Relaxed structures from a DFT study of these cases:
- solid In(C14H26N3)(Me)2 (C14H26N3 has SMILES CC(C)(C)NCc1ccc(CNC(C)(C)C)[n-]1); molecular crystal, 2 formula units per primitive cell, hypothetical packing copied from the Al analogue
- gaseous In(C14H26N3)(Me)2 (C14H26N3 has SMILES CC(C)(C)NCc1ccc(CNC(C)(C)C)[n-]1); 2 formula units per primitive cell, hypothetical packing copied from the Al analogue

They can include metastable forms, forms that only their symmetry keeps from distorting, and reference structures, such as a clean host or a free molecule. Many lattices were held, and may come from another functional.

The crystal (InC16H32N3), relaxed in rev-vdW-DF2 with the lattice free:
{"group": "P-1", "cell": {"a": 9.124, "b": 9.911, "c": 10.678, "alpha": 103.99, "beta": 94.19, "gamma": 101.85}, "sites": [["C", "2i", 0.0324, 0.2386, 0.541], ["C", "2i", 0.1061, 0.3553, 0.3633], ["C", "2i", 0.1268, 0.7538, 0.1726], ["C", "2i", 0.1487, 0.699, 0.9341], ["C", "2i", 0.157, 0.2739, 0.4577], ["C", "2i", 0.1903, 0.1346, 0.3799], ["C", "2i", 0.2372, 0.7543, 0.0714], ["C", "2i", 0.2808, 0.1145, 0.7659], ["C", "2i", 0.2859, 0.5125, 0.0662], ["C", "2i", 0.2916, 0.5, 0.6245], ["C", "2i", 0.3279, 0.9072, 0.0891], ["C", "2i", 0.3872, 0.2982, 0.1169], ["C", "2i", 0.39, 0.4425, 0.13], ["C", "2i", 0.3989, 0.8105, 0.4566], ["C", "2i", 0.4305, 0.5645, 0.7211], ["C", "2i", 0.4982, 0.7061, 0.7866], ["H", "2i", 0.0022, 0.2902, 0.3003], ["H", "2i", 0.0051, 0.6662, 0.4084], ["H", "2i", 0.051, 0.8245, 0.1604], ["H", "2i", 0.0547, 0.6468, 0.162], ["H", "2i", 0.0672, 0.8356, 0.5219], ["H", "2i", 0.0695, 0.7666, 0.9219], ["H", "2i", 0.0701, 0.1874, 0.6141], ["H", "2i", 0.0809, 0.4565, 0.4158], ["H", "2i", 0.0815, 0.5887, 0.917], ["H", "2i", 0.0896, 0.0698, 0.3123], ["H", "2i", 0.1768, 0.4972, 0.1055], ["H", "2i", 0.187, 0.793, 0.272], ["H", "2i", 0.1915, 0.4826, 0.6762], ["H", "2i", 0.1938, 0.3786, 0.3006], ["H", "2i", 0.2079, 0.0336, 0.6838], ["H", "2i", 0.2118, 0.1807, 0.8212], ["H", "2i", 0.2208, 0.0711, 0.4452], ["H", "2i", 0.2258, 0.7011, 0.8596], ["H", "2i", 0.252, 0.9762, 0.0726], ["H", "2i", 0.2615, 0.4602, 0.9603], ["H", "2i", 0.2737, 0.5752, 0.5665], ["H", "2i", 0.2833, 0.1568, 0.3222], ["H", "2i", 0.2976, 0.7238, 0.4438], ["H", "2i", 0.3089, 0.2077, 0.0491], ["H", "2i", 0.3306, 0.0592, 0.8299], ["H", "2i", 0.3639, 0.9094, 0.4531], ["H", "2i", 0.3809, 0.3744, 0.4821], ["H", "2i", 0.3883, 0.9522, 0.1886], ["H", "2i", 0.4111, 0.9101, 0.0194], ["H", "2i", 0.4289, 0.682, 0.0299], ["H", "2i", 0.4625, 0.8274, 0.5528], ["H", "2i", 0.4659, 0.8007, 0.7693], ["In", "2i", 0.4593, 0.2474, 0.6941], ["N", "2i", 0.3001, 0.3583, 0.5432], ["N", "2i", 0.3494, 0.6682, 0.0927], ["N", "2i", 0.4989, 0.4759, 0.7728]]}

A free molecule (16 C, 32 H, 1 In and 3 N atoms), relaxed in rev-vdW-DF2:
52
pbc="F F F"
H -4.386 -1.379 0.966
H -3.512 -2.913 -1.118
H -1.709 2.035 0.612
H -3.158 0.916 2.238
H -1.697 0.061 2.784
H 0.643 1.536 3.327
H -0.896 1.483 4.231
H 0.104 2.948 4.275
H -0.496 4.071 0.765
H 0.917 3.177 1.388
H 0.225 4.526 2.328
H -2.914 2.789 3.394
H -2.763 3.85 1.967
H -1.97 4.288 3.5
H 1.737 -0.243 -3.281
H 0.883 -1.49 -4.231
H 2.657 -1.447 -4.222
H 3.168 -2.619 -0.714
H 3.205 -0.936 -1.308
H 3.989 -2.236 -2.246
H 0.857 -3.907 -3.434
H 1.787 -4.381 -1.986
H 2.631 -3.929 -3.488
H -0.788 -1.412 -2.831
H -0.881 -3.111 -2.316
H 2.525 -1.16 1.29
H 1.217 -0.774 2.443
H 2.459 0.451 2.044
H 0.437 2.77 -1.233
H 0.084 1.482 -2.417
H 1.775 1.85 -1.963
H 0.797 -2.53 -0.63
C -3.414 -1.326 0.478
C -2.953 -2.135 -0.601
C -2.367 -0.467 0.806
C -1.655 -1.719 -0.883
N -1.264 1.604 1.434
N -1.31 -0.712 -0.025
C -2.177 0.53 1.905
C -0.236 2.125 3.629
C -0.021 3.674 1.677
C -2.227 3.445 2.841
C 1.762 -1.295 -3.599
C 3.12 -1.989 -1.618
C 1.764 -3.696 -2.85
C -0.955 2.699 2.404
C -0.682 -2.083 -1.96
C 1.817 -2.23 -2.387
C 1.848 -0.368 1.639
C 0.744 1.777 -1.589
N 0.702 -1.91 -1.445
In 0.574 0.312 0.011
